Relaxed point defects in NiV11O18 (P1)

Each is one defect in a periodic cell, named by the atoms that it adds and removes. Nearby atoms may have rearranged, and its site needn't be the most stable one. Unless it was free, the lattice is the bulk crystal's, which may come from another functional.

One O vacancy (Ni3O53V33, net moment 59 μB), relaxed in r2SCAN:
89
Lattice="-3.2182 3.6494 7.4588 -3.2336 3.6672 -7.4664 -6.6799 -10.9589 -7.4533" pbc="T T T"
O -9.095 -7.713 -13.133
V -9.541 -5.864 -12.421
O -8.399 -6.581 -10.853
O -6.866 -4.072 -10.721
V -6.851 -5.865 -9.918
V -7.303 -2.221 -9.939
O -10.42 -5.437 -9.158
O -8.889 -2.898 -9.044
O -6.124 -2.9 -8.434
O -4.651 -0.428 -8.254
O -9.118 -7.758 -8.21
O -7.717 -5.504 -8.235
V -7.25 -7.314 -7.461
Ni -7.673 -3.675 -7.453
V -10.003 -2.246 -7.487
V -5.092 1.45 -7.466
V -9.562 -5.846 -7.436
O -9.657 -4.073 -6.675
O -8.222 -1.745 -6.66
O -7.184 -9.057 -6.636
O -5.68 -6.588 -6.522
O -6.678 0.718 -6.549
O -8.389 -6.569 -5.896
O -3.941 0.727 -5.918
O -10.902 -1.807 -5.755
O -5.452 -1.811 -5.768
O -6.864 -4.064 -5.685
V -4.512 -7.327 -4.975
V -6.811 -5.836 -4.973
V -5.012 -3.671 -4.964
V -7.32 -2.21 -4.996
V -5.512 -0.013 -5.007
V -7.822 1.476 -5.017
V -10.452 -3.666 -4.946
O -6.366 -7.718 -4.191
O -10.405 -5.459 -4.176
O -4.952 -5.459 -4.194
O -7.358 -0.401 -4.218
O -5.951 1.853 -4.237
O -8.89 -2.929 -4.025
O -3.446 -2.929 -4.035
O -4.435 4.375 -4.024
O -6.178 -2.916 -3.415
O -7.684 -5.444 -3.264
O -4.623 -0.401 -3.251
O -8.673 1.867 -3.293
O -9.088 -7.725 -3.234
O -3.26 1.821 -3.229
V -7.735 -3.657 -2.473
V -2.285 -3.663 -2.492
V -4.623 -2.212 -2.465
V -8.216 0.017 -2.49
V -2.711 -0.022 -2.529
V -5.138 1.422 -2.499
V -3.287 3.652 -2.462
V -5.606 5.097 -2.468
V -7.201 -7.283 -2.448
V -9.532 -5.881 -2.445
O -9.591 -4.084 -1.705
O -4.139 -4.088 -1.723
O -8.193 -1.79 -1.717
O -2.747 -1.776 -1.722
O -5.125 3.194 -1.718
O -6.635 0.713 -1.577
O -1.269 0.773 -1.573
O -8.345 -6.562 -0.948
O -6.869 -4.078 -0.776
O -5.464 -1.821 -0.792
O -6.482 5.46 -0.798
V -5.022 -3.671 -0.018
V -7.32 -2.194 -0.004
Ni -5.465 0.008 -0.028
V -7.785 1.395 -0.022
V -6.024 3.629 -0.019
Ni -6.421 7.27 0.005
V -2.258 1.415 0.068
O -7.444 -0.437 0.776
O -1.978 -0.433 0.751
O -5.952 1.871 0.764
O -4.461 4.383 0.941
O -6.165 -2.922 1.543
O -4.619 -0.414 1.719
O -3.227 1.863 1.715
V -2.775 -0.004 2.475
V -5.085 1.409 2.463
V -3.271 3.661 2.485
V -5.591 5.127 2.488
O -5.127 3.235 3.217
O -3.935 0.712 4.04
